Relaxed structures: Fm-3m Cu(111) on Fdd2 PdF4(110)

14 cells of Cu(111) on 2 of PdF4(110), with [2-31] along [1-10]; the film is strained by −1.8% and −3.4% in the plane and +1.7% along its normal. The learned potential PET-MAD placed the film on the substrate, for up to three pairs of terminations. DFT then relaxed up to 6 Å on each side of the interface, with the rest of the substrate held and the rest of the film rigid, and the same atoms of each slab alone.

The interface (Cu84F112Pd28), relaxed in r2SCAN+rVV10:
224
Lattice="0 6.555 0 -11.1724 0 0 0 0 50.4" pbc="T T F"
F -5.615 5.592 7.542
F -0.029 5.592 7.542
F -10.971 2.624 7.969
F -5.385 2.624 7.969
F -9.782 0.596 9.238
F -6.985 0.557 9.19
F -4.195 0.596 9.238
F -1.399 0.557 9.19
Pd -9.864 2.524 9.429
Pd -4.278 2.524 9.429
Pd -5.698 5.806 9.372
Pd -0.112 5.806 9.372
F -6.967 4.477 9.525
F -1.381 4.477 9.525
F -9.793 4.456 9.574
F -4.207 4.456 9.574
F -11.147 2.358 10.748
F -5.561 2.358 10.748
F -8.422 2.415 10.811
F -2.835 2.415 10.811
F -8.343 6.071 11.404
F -5.632 6.055 11.358
F -2.757 6.071 11.404
F -0.046 6.055 11.358
F -9.748 3.988 12.541
F -6.99 4.016 12.542
F -4.161 3.988 12.541
F -1.404 4.016 12.542
Pd -8.475 2.67 12.736
Pd -2.889 2.67 12.736
Pd -7.071 5.946 12.73
Pd -1.485 5.946 12.73
F -9.744 1.347 12.925
F -6.986 1.323 12.898
F -4.157 1.347 12.925
F -1.399 1.323 12.898
F -11.171 5.831 14.085
F -8.334 5.821 14.078
F -5.585 5.831 14.085
F -2.748 5.821 14.078
F -11.127 2.937 14.667
F -8.378 2.927 14.659
F -5.541 2.937 14.667
F -2.791 2.927 14.659
F -9.774 0.868 15.834
F -6.937 0.86 15.824
F -4.188 0.868 15.834
F -1.351 0.86 15.824
Pd -9.859 2.8 16.01
Pd -4.273 2.8 16.01
Pd -5.669 6.078 16.01
Pd -0.083 6.078 16.01
F -9.774 4.732 16.186
F -6.937 4.741 16.196
F -4.188 4.732 16.186
F -1.351 4.741 16.196
F -11.127 2.663 17.353
F -8.378 2.673 17.361
F -5.541 2.663 17.353
F -2.791 2.673 17.361
F -11.171 6.324 17.934
F -8.334 6.334 17.943
F -5.585 6.324 17.934
F -2.748 6.334 17.943
F -9.73 4.256 19.099
F -6.981 4.265 19.109
F -4.144 4.256 19.099
F -1.395 4.265 19.109
Pd -8.462 2.919 19.285
Pd -2.876 2.919 19.285
Pd -7.066 6.197 19.285
Pd -1.479 6.197 19.285
F -9.73 1.583 19.471
F -6.981 1.574 19.461
F -4.144 1.583 19.471
F -1.395 1.574 19.461
F -11.171 6.07 20.636
F -8.334 6.06 20.628
F -5.585 6.07 20.636
F -2.748 6.06 20.628
F -11.127 3.176 21.218
F -8.378 3.166 21.21
F -5.541 3.176 21.218
F -2.791 3.166 21.21
F -9.774 1.107 22.385
F -6.937 1.098 22.375
F -4.188 1.107 22.385
F -1.351 1.098 22.375
Pd -9.859 3.039 22.561
Pd -4.273 3.039 22.561
Pd -5.669 6.316 22.561
Pd -0.083 6.316 22.561
F -9.774 4.971 22.737
F -6.937 4.979 22.746
F -4.188 4.971 22.737
F -1.351 4.979 22.746
F -11.127 2.902 23.903
F -8.378 2.912 23.911
F -5.541 2.902 23.903
F -2.791 2.912 23.911
F -11.171 0.008 24.485
F -8.334 0.018 24.493
F -5.585 0.008 24.485
F -2.748 0.018 24.493
F -6.93 4.505 25.681
F -1.384 4.497 25.695
F -9.669 4.464 25.811
Pd -7.032 6.444 25.807
Pd -1.446 6.436 25.81
F -6.907 1.812 25.942
Pd -8.387 3.137 25.86
Pd -2.843 3.123 25.875
F -4.172 4.419 25.879
F -1.341 1.812 25.987
F -9.675 1.842 26.138
F -4.102 1.788 26.056
F -11.022 6.339 26.95
F -5.484 6.42 27.016
F -2.578 6.326 27.272
F -8.183 6.373 27.301
F -8.147 3.252 27.8
F -2.837 3.254 27.835
F -5.583 2.394 28.323
F -10.638 4.247 28.493
Pd -4.515 4.038 28.689
Pd -5.715 0.477 28.836
Pd -10.67 6.178 28.843
F -10.898 1.494 28.992
F -6.174 5.105 29.079
F -3.649 5.608 29.327
Pd -9.398 3.062 29.382
F -8.316 1.801 30.591
F -5.743 0.962 30.762
F -10.124 6.1 30.808
F -10.62 3.212 30.98
F -1.344 0.901 31.091
F -3.776 2.745 31.084
F -8.109 4.411 31.066
F -1.766 4.724 31.085
F -5.465 4.774 31.29
Cu -8.611 0.65 32.361
Cu -2.242 6.235 32.389
Cu -11.006 0.165 32.517
Cu -7.789 2.926 32.452
Cu -2.994 3.901 32.521
Cu -7.014 5.338 32.519
Cu -6.221 1.06 32.61
Cu -3.801 1.506 32.575
Cu -1.413 2.048 32.637
Cu -5.392 3.33 32.602
Cu -0.584 4.346 32.587
Cu -9.413 4.857 32.565
Cu -4.565 5.794 32.648
Cu -10.182 2.475 32.709
Cu -7.571 1.584 34.547
Cu -3.543 0.165 34.604
Cu -1.159 0.621 34.606
Cu -9.944 1.085 34.618
Cu -5.163 2.026 34.649
Cu -2.765 2.518 34.638
Cu -9.131 3.465 34.646
Cu -6.758 3.905 34.587
Cu -1.978 4.859 34.572
Cu -10.735 5.314 34.611
Cu -8.338 5.811 34.559
Cu -5.963 6.239 34.649
Cu -0.378 2.987 34.673
Cu -4.354 4.361 34.651
Cu -7.312 0.187 36.692
Cu -4.91 0.64 36.713
Cu -2.514 1.108 36.702
Cu -0.123 1.575 36.717
Cu -8.902 2.047 36.696
Cu -6.517 2.515 36.703
Cu -4.115 2.978 36.725
Cu -1.723 3.459 36.717
Cu -10.495 3.923 36.725
Cu -8.099 4.403 36.7
Cu -5.71 4.853 36.709
Cu -3.314 5.327 36.707
Cu -0.923 5.787 36.688
Cu -9.695 6.26 36.701
Cu -11.04 0.182 38.795
Cu -8.646 0.65 38.795
Cu -6.252 1.119 38.795
Cu -3.857 1.587 38.795
Cu -1.463 2.055 38.795
Cu -10.242 2.523 38.795
Cu -7.848 2.991 38.795
Cu -5.454 3.46 38.795
Cu -3.059 3.928 38.795
Cu -0.665 4.396 38.795
Cu -9.444 4.864 38.795
Cu -7.05 5.332 38.795
Cu -4.655 5.801 38.795
Cu -2.261 6.269 38.795
Cu -3.594 0.199 40.855
Cu -1.2 0.667 40.855
Cu -9.979 1.135 40.855
Cu -7.584 1.603 40.855
Cu -5.19 2.071 40.855
Cu -2.796 2.54 40.855
Cu -0.402 3.008 40.855
Cu -9.181 3.476 40.855
Cu -6.786 3.944 40.855
Cu -4.392 4.412 40.855
Cu -1.998 4.881 40.855
Cu -10.777 5.349 40.855
Cu -8.383 5.817 40.855
Cu -5.988 6.285 40.855
Cu -7.326 0.208 42.92
Cu -4.932 0.677 42.92
Cu -2.538 1.145 42.92
Cu -0.143 1.613 42.92
Cu -8.922 2.081 42.92
Cu -6.528 2.55 42.92
Cu -4.134 3.018 42.92
Cu -1.74 3.486 42.92
Cu -10.518 3.954 42.92
Cu -8.124 4.423 42.92
Cu -5.73 4.891 42.92
Cu -3.336 5.359 42.92
Cu -0.941 5.827 42.92
Cu -9.72 6.295 42.92

The strained slab of Fm-3m Cu(111) alone (Cu84), relaxed in r2SCAN+rVV10:
84
Lattice="0 6.555 0 -11.1724 0 0 0 0 24" pbc="T T F"
Cu -10.994 0.167 6.778
Cu -8.6 0.635 6.778
Cu -6.206 1.103 6.779
Cu -3.812 1.571 6.779
Cu -1.418 2.04 6.778
Cu -10.196 2.508 6.779
Cu -7.802 2.976 6.778
Cu -5.408 3.444 6.779
Cu -3.014 3.913 6.778
Cu -0.62 4.381 6.778
Cu -9.398 4.848 6.779
Cu -7.004 5.317 6.778
Cu -4.61 5.785 6.779
Cu -2.216 6.254 6.778
Cu -3.558 0.181 8.862
Cu -1.164 0.65 8.862
Cu -9.942 1.118 8.863
Cu -7.548 1.586 8.862
Cu -5.154 2.054 8.863
Cu -2.76 2.522 8.862
Cu -0.366 2.991 8.863
Cu -9.144 3.459 8.863
Cu -6.75 3.927 8.862
Cu -4.356 4.395 8.863
Cu -1.962 4.863 8.862
Cu -10.74 5.332 8.863
Cu -8.346 5.8 8.862
Cu -5.952 6.268 8.863
Cu -7.305 0.192 10.945
Cu -4.91 0.66 10.946
Cu -2.517 1.129 10.945
Cu -0.122 1.597 10.945
Cu -8.901 2.065 10.946
Cu -6.507 2.533 10.946
Cu -4.113 3.002 10.946
Cu -1.719 3.47 10.946
Cu -10.497 3.938 10.946
Cu -8.103 4.406 10.946
Cu -5.709 4.874 10.946
Cu -3.315 5.343 10.946
Cu -0.921 5.811 10.945
Cu -9.699 6.279 10.946
Cu -11.041 0.206 13.034
Cu -8.647 0.675 13.034
Cu -6.253 1.143 13.034
Cu -3.859 1.611 13.034
Cu -1.465 2.079 13.034
Cu -10.243 2.547 13.034
Cu -7.849 3.016 13.034
Cu -5.455 3.484 13.034
Cu -3.061 3.952 13.034
Cu -0.667 4.42 13.034
Cu -9.445 4.888 13.034
Cu -7.051 5.357 13.034
Cu -4.657 5.825 13.034
Cu -2.263 6.293 13.034
Cu -3.596 0.223 15.094
Cu -1.202 0.691 15.094
Cu -9.98 1.159 15.094
Cu -7.586 1.627 15.094
Cu -5.192 2.096 15.094
Cu -2.798 2.564 15.094
Cu -0.404 3.032 15.094
Cu -9.182 3.5 15.094
Cu -6.788 3.968 15.094
Cu -4.394 4.437 15.094
Cu -2 4.905 15.094
Cu -10.778 5.373 15.094
Cu -8.384 5.841 15.094
Cu -5.99 6.31 15.094
Cu -7.327 0.233 17.159
Cu -4.933 0.701 17.159
Cu -2.539 1.169 17.159
Cu -0.145 1.637 17.159
Cu -8.923 2.106 17.159
Cu -6.529 2.574 17.159
Cu -4.135 3.042 17.159
Cu -1.741 3.51 17.159
Cu -10.519 3.978 17.159
Cu -8.125 4.447 17.159
Cu -5.731 4.915 17.159
Cu -3.337 5.383 17.159
Cu -0.943 5.851 17.159
Cu -9.721 6.319 17.159
